Relaxed structures: Pbcn AlTaO4(001) on I-4 InPS4(100)

2 cells of AlTaO4(001) on 2 of InPS4(100), with [100] along [001]; the film is strained by +1.5% and +0.1% in the plane and −0.6% along its normal. The learned potential PET-MAD placed the film on the substrate, for up to three pairs of terminations. DFT then relaxed up to 6 Å on each side of the interface, with the rest of the substrate held and the rest of the film rigid, and the same atoms of each slab alone.

The interface (32 Al, 14 In, 128 O, 14 P, 56 S and 32 Ta atoms), relaxed in r2SCAN+rVV10:
276
Lattice="0 9.0581 0 -11.2745 0 0 0 0 53.76" pbc="T T F"
S -7.481 7.943 7.138
S -1.844 7.943 7.138
S -9.934 5.667 7.292
S -4.297 5.667 7.292
P -8.688 6.724 8.294
P -3.051 6.724 8.294
In -6.093 8.206 9.14
In -0.456 8.206 9.14
S -7.201 5.721 9.451
S -1.564 5.721 9.451
S -9.459 7.907 9.849
S -3.822 7.907 9.849
S -10.206 3.353 9.952
S -4.569 3.353 9.952
S -7.042 1.205 10.212
S -1.405 1.205 10.212
P -5.648 2.244 11.293
P -0.01 2.244 11.293
In -8.457 4.534 11.295
In -2.82 4.534 11.295
S -9.944 1.145 12.368
S -4.306 1.145 12.368
S -6.728 3.345 12.648
S -1.091 3.345 12.648
S -7.365 7.874 12.769
S -1.728 7.874 12.769
S -9.804 5.713 13.027
S -4.167 5.713 13.027
In -5.637 0 14.118
In 0 0 14.118
P -8.456 6.794 14.118
P -2.819 6.794 14.118
S -7.107 5.713 15.209
S -1.47 5.713 15.209
S -9.547 7.874 15.467
S -3.909 7.874 15.467
S -10.184 3.345 15.588
S -4.546 3.345 15.588
S -6.986 1.184 15.846
S -1.349 1.184 15.846
P -5.637 2.265 16.937
P 0 2.265 16.937
In -8.456 4.529 16.937
In -2.819 4.529 16.937
S -9.926 1.184 18.027
S -4.289 1.184 18.027
S -6.728 3.345 18.285
S -1.091 3.345 18.285
S -7.365 7.874 18.407
S -1.728 7.874 18.407
S -9.804 5.713 18.665
S -4.167 5.713 18.665
In -5.637 0 19.755
In 0 0 19.755
P -8.456 6.794 19.755
P -2.819 6.794 19.755
S -7.107 5.713 20.846
S -1.47 5.713 20.846
S -9.572 7.86 21.1
S -3.9 7.923 21.077
S -6.986 1.312 21.344
S -10.19 3.23 21.376
S -4.609 3.533 21.456
S -1.263 1.045 21.726
In -8.406 4.468 22.6
P -5.678 2.205 22.655
In -2.727 4.561 22.675
P -11.238 2.209 22.817
S -4.31 1.097 23.648
S -7.528 8.245 23.749
S -2.975 6.944 23.834
S -6.846 3.125 24.018
S -9.87 1.313 24.051
S -1.053 3.449 24.087
S -9.65 5.69 24.366
In -5.261 7.946 24.701
P -8.101 6.805 25.096
S -1.901 0.596 25.326
S -6.452 5.818 25.648
P -2.27 7.7 25.687
In -10.823 0.191 26.2
S -0.637 6.851 26.456
S -8.726 7.832 26.811
S -3.89 7.352 26.862
O -10.782 1.326 28.049
O -5.088 4.539 28.166
O -5.217 0.324 28.314
O -2.259 0.728 28.34
O -7.859 5.117 28.329
O -2.249 5.131 28.335
O -7.945 0.852 28.381
O -10.714 5.552 28.368
Al -0.977 1.763 29.127
Al -6.542 4.136 29.141
Ta -9.139 6.172 29.104
Al -0.962 6.267 29.057
Ta -3.606 8.782 29.103
Ta -3.566 4.226 29.211
Al -6.649 8.778 29.153
Ta -9.23 1.768 29.285
O -2.346 2.8 29.827
O -2.354 7.345 29.787
O -7.977 7.663 29.825
O -10.902 2.943 29.884
O -7.973 3.105 29.863
O -10.893 7.536 29.859
O -5.263 7.487 29.905
O -5.265 2.938 29.959
O -9.429 0.614 30.725
O -6.695 0.616 30.736
O -3.788 0.777 30.719
O -1.004 0.791 30.674
O -9.399 5.139 30.719
O -6.647 5.133 30.683
O -3.794 5.331 30.713
O -1.02 5.329 30.678
Al -2.42 6.395 31.434
Al -2.423 1.827 31.46
Ta -5.451 1.855 31.517
Ta -11.089 4.087 31.495
Al -8.051 4.098 31.484
Ta -5.46 6.42 31.483
Ta -11.106 8.551 31.471
Al -8.064 8.582 31.477
O -3.792 2.843 32.265
O -1.064 2.895 32.288
O -6.717 3.038 32.314
O -9.442 3.08 32.251
O -3.805 7.382 32.254
O -1.087 7.412 32.3
O -9.455 7.596 32.255
O -6.725 7.561 32.314
O -7.992 0.611 33.029
O -10.839 0.834 33.038
O -2.334 0.775 33.023
O -5.208 5.095 33.045
O -7.978 5.156 33.032
O -2.346 5.31 33.015
O -10.849 5.358 33.045
O -5.21 0.557 33.068
Al -0.958 1.831 33.845
Al -6.595 4.096 33.842
Ta -3.586 4.089 33.837
Al -0.958 6.36 33.845
Al -6.595 8.625 33.842
Ta -3.586 8.618 33.837
Ta -9.223 1.826 33.853
Ta -9.223 6.355 33.853
O -10.864 2.852 34.644
O -5.22 3.078 34.64
O -10.864 7.381 34.644
O -5.22 7.607 34.64
O -2.353 2.891 34.666
O -7.978 3.046 34.661
O -2.353 7.42 34.666
O -7.978 7.575 34.661
O -9.45 0.584 35.406
O -6.692 0.615 35.386
O -3.808 0.809 35.403
O -1.042 0.768 35.381
O -9.45 5.113 35.406
O -6.692 5.144 35.386
O -3.808 5.338 35.403
O -1.042 5.297 35.381
Ta -5.446 1.831 36.196
Al -2.436 1.828 36.204
Ta -11.084 4.096 36.213
Al -8.073 4.092 36.205
Ta -5.446 6.359 36.196
Al -2.436 6.357 36.204
Ta -11.084 8.625 36.213
Al -8.073 8.621 36.205
O -3.811 2.85 37
O -1.054 2.877 37.02
O -6.678 3.034 37.026
O -9.445 3.073 37.005
O -3.811 7.379 37
O -1.054 7.406 37.02
O -9.445 7.602 37.005
O -6.678 7.563 37.026
O -7.991 0.627 37.741
O -2.342 0.78 37.746
O -7.991 5.156 37.741
O -2.342 5.309 37.746
O -5.227 0.588 37.762
O -10.858 0.811 37.767
O -5.227 5.117 37.762
O -10.858 5.34 37.767
Ta -9.223 1.826 38.573
Al -0.958 1.831 38.565
Al -6.595 4.096 38.562
Ta -3.586 4.089 38.557
Ta -9.223 6.355 38.573
Al -0.958 6.36 38.565
Al -6.595 8.625 38.562
Ta -3.586 8.618 38.557
O -10.864 2.852 39.364
O -2.353 2.891 39.386
O -7.978 3.046 39.381
O -5.22 3.078 39.36
O -10.864 7.381 39.364
O -2.353 7.42 39.386
O -7.978 7.575 39.381
O -5.22 7.607 39.36
O -9.45 0.584 40.126
O -6.692 0.615 40.106
O -3.808 0.809 40.123
O -1.042 0.768 40.101
O -9.45 5.113 40.126
O -6.692 5.144 40.106
O -3.808 5.338 40.123
O -1.042 5.297 40.101
Ta -5.446 1.831 40.916
Al -2.436 1.828 40.924
Ta -11.084 4.096 40.933
Al -8.073 4.092 40.925
Ta -5.446 6.359 40.916
Al -2.436 6.357 40.924
Ta -11.084 8.625 40.933
Al -8.073 8.621 40.925
O -3.827 2.815 41.721
O -1.049 2.881 41.747
O -6.683 3.038 41.747
O -9.462 3.104 41.722
O -3.827 7.344 41.721
O -1.049 7.41 41.747
O -9.462 7.634 41.722
O -6.683 7.567 41.747
O -7.945 0.624 42.467
O -5.236 0.577 42.508
O -10.872 0.818 42.515
O -2.304 0.768 42.465
O -5.236 5.106 42.508
O -7.945 5.153 42.467
O -10.872 5.347 42.515
O -2.304 5.297 42.465
Ta -9.202 1.782 43.269
Al -0.981 1.807 43.317
Al -6.616 4.118 43.315
Ta -3.568 4.142 43.264
Ta -9.202 6.311 43.269
Al -0.981 6.336 43.317
Al -6.616 8.647 43.315
Ta -3.568 8.671 43.264
O -10.891 2.862 44.063
O -2.38 2.868 44.088
O -8.016 3.056 44.09
O -5.254 3.065 44.066
O -10.891 7.391 44.063
O -2.38 7.397 44.088
O -8.016 7.585 44.09
O -5.254 7.594 44.066
O -9.418 0.719 44.828
O -3.776 0.677 44.824
O -9.418 5.248 44.828
O -3.776 5.206 44.824
O -6.695 0.544 45.002
O -1.057 0.854 45.003
O -6.695 5.073 45.002
O -1.057 5.383 45.003
Ta -5.486 1.996 45.592
Ta -11.122 3.928 45.59
Ta -5.486 6.526 45.592
Ta -11.122 8.457 45.59
Al -2.46 1.92 45.665
Al -8.093 4.003 45.667
Al -2.46 6.449 45.665
Al -8.093 8.532 45.667
O -6.792 2.948 46.465
O -1.158 2.98 46.461
O -6.792 7.477 46.465
O -1.158 7.509 46.461
O -3.944 2.314 46.605
O -9.58 3.611 46.605
O -3.944 6.843 46.605
O -9.58 8.14 46.605

The strained slab of Pbcn AlTaO4(001) alone (32 Al, 128 O and 32 Ta atoms), relaxed in r2SCAN+rVV10:
192
Lattice="0 9.0581 0 -11.2745 0 0 0 0 32" pbc="T T F"
O -5.112 0.045 6.789
O -10.749 1.336 6.789
O -5.112 4.574 6.789
O -10.749 5.865 6.789
O -7.896 0.696 6.927
O -2.258 0.683 6.928
O -7.896 5.225 6.927
O -2.258 5.212 6.928
Al -0.956 1.734 7.728
Al -6.594 4.173 7.725
Al -0.955 6.264 7.728
Al -6.594 8.702 7.725
Ta -9.202 1.653 7.792
Ta -3.564 4.254 7.791
Ta -9.202 6.182 7.792
Ta -3.564 8.783 7.791
O -2.356 2.803 8.4
O -7.993 3.104 8.399
O -2.356 7.332 8.399
O -7.993 7.633 8.399
O -5.268 2.932 8.56
O -10.906 2.975 8.564
O -10.905 7.504 8.564
O -5.268 7.461 8.56
O -9.436 0.591 9.324
O -6.677 0.592 9.296
O -3.8 0.787 9.324
O -1.037 0.787 9.299
O -9.436 5.12 9.324
O -6.677 5.121 9.296
O -3.799 5.316 9.324
O -1.037 5.316 9.299
Al -2.434 1.845 10.069
Ta -5.487 1.868 10.116
Ta -11.12 4.037 10.122
Al -8.075 4.061 10.07
Ta -5.487 6.397 10.116
Al -2.434 6.374 10.069
Ta -11.12 8.567 10.122
Al -8.075 8.59 10.07
O -3.82 2.836 10.873
O -1.113 2.882 10.924
O -6.747 3.029 10.921
O -9.457 3.074 10.879
O -3.82 7.365 10.873
O -1.113 7.411 10.924
O -9.456 7.603 10.879
O -6.747 7.558 10.921
O -7.998 0.616 11.633
O -2.36 0.769 11.635
O -7.998 5.145 11.633
O -2.36 5.298 11.635
O -5.224 0.548 11.667
O -10.857 0.838 11.668
O -5.224 5.077 11.667
O -10.857 5.367 11.668
Ta -9.241 1.818 12.47
Al -0.976 1.824 12.462
Al -6.613 4.089 12.459
Ta -3.604 4.082 12.454
Ta -9.241 6.347 12.47
Al -0.976 6.353 12.462
Al -6.613 8.618 12.459
Ta -3.604 8.611 12.454
O -10.882 2.845 13.261
O -2.37 2.884 13.283
O -7.996 3.038 13.278
O -5.238 3.07 13.257
O -10.882 7.374 13.261
O -2.37 7.413 13.283
O -7.996 7.568 13.278
O -5.238 7.599 13.257
O -9.468 0.576 14.024
O -6.71 0.608 14.003
O -3.825 0.801 14.02
O -1.06 0.76 13.998
O -9.468 5.105 14.024
O -6.71 5.137 14.003
O -3.825 5.331 14.02
O -1.06 5.289 13.998
Ta -5.464 1.823 14.813
Al -2.454 1.82 14.821
Ta -11.101 4.088 14.83
Al -8.091 4.085 14.822
Al -2.454 6.349 14.821
Ta -5.464 6.352 14.813
Ta -11.101 8.617 14.83
Al -8.091 8.614 14.822
O -3.829 2.842 15.617
O -1.072 2.87 15.637
O -6.696 3.027 15.643
O -9.463 3.066 15.622
O -3.829 7.371 15.617
O -1.072 7.399 15.637
O -9.463 7.595 15.622
O -6.696 7.556 15.643
O -8.009 0.62 16.358
O -5.245 0.581 16.379
O -10.876 0.803 16.384
O -2.36 0.773 16.364
O -8.009 5.149 16.358
O -5.245 5.11 16.379
O -10.876 5.332 16.384
O -2.36 5.302 16.364
Ta -9.241 1.818 17.19
Al -0.976 1.824 17.182
Al -6.613 4.089 17.179
Ta -3.604 4.082 17.174
Ta -9.241 6.347 17.19
Al -0.976 6.353 17.182
Al -6.613 8.618 17.179
Ta -3.604 8.611 17.174
O -10.882 2.845 17.981
O -2.37 2.884 18.003
O -7.996 3.038 17.998
O -5.238 3.07 17.977
O -10.882 7.374 17.981
O -2.37 7.413 18.003
O -7.996 7.568 17.998
O -5.238 7.599 17.977
O -9.468 0.576 18.743
O -6.71 0.608 18.723
O -3.825 0.801 18.74
O -1.06 0.76 18.718
O -9.468 5.105 18.743
O -6.71 5.137 18.723
O -3.825 5.331 18.74
O -1.06 5.289 18.718
Ta -5.464 1.823 19.533
Al -2.454 1.82 19.541
Ta -11.101 4.088 19.55
Al -8.091 4.085 19.542
Al -2.454 6.349 19.541
Ta -5.464 6.352 19.533
Ta -11.101 8.617 19.55
Al -8.091 8.614 19.542
O -3.845 2.807 20.338
O -9.479 3.097 20.339
O -3.845 7.336 20.338
O -9.479 7.626 20.339
O -1.067 2.873 20.364
O -6.701 3.031 20.364
O -1.067 7.402 20.364
O -6.701 7.56 20.364
O -7.963 0.616 21.084
O -5.254 0.569 21.125
O -10.89 0.811 21.132
O -2.322 0.76 21.082
O -7.963 5.145 21.084
O -5.254 5.098 21.125
O -10.89 5.34 21.132
O -2.322 5.29 21.082
Ta -9.22 1.774 21.886
Al -0.999 1.8 21.934
Al -6.634 4.11 21.932
Ta -3.586 4.134 21.881
Ta -9.22 6.303 21.886
Al -0.999 6.329 21.934
Al -6.634 8.639 21.932
Ta -3.586 8.663 21.881
O -10.909 2.855 22.681
O -2.397 2.861 22.705
O -8.034 3.049 22.708
O -5.271 3.057 22.683
O -10.909 7.384 22.681
O -2.397 7.39 22.705
O -8.034 7.578 22.708
O -5.271 7.586 22.683
O -9.436 0.712 23.446
O -3.794 0.669 23.441
O -9.436 5.241 23.446
O -3.794 5.198 23.441
O -6.713 0.536 23.619
O -1.075 0.846 23.62
O -6.713 5.065 23.619
O -1.075 5.375 23.62
Ta -5.503 1.989 24.209
Ta -11.14 3.921 24.207
Ta -5.503 6.518 24.209
Ta -11.14 8.45 24.207
Al -2.478 1.913 24.282
Al -8.111 3.996 24.284
Al -2.478 6.442 24.282
Al -8.111 8.525 24.284
O -6.81 2.94 25.082
O -1.176 2.972 25.078
O -6.81 7.469 25.082
O -1.176 7.501 25.078
O -3.962 2.306 25.222
O -9.597 3.604 25.222
O -3.962 6.835 25.222
O -9.597 8.133 25.222
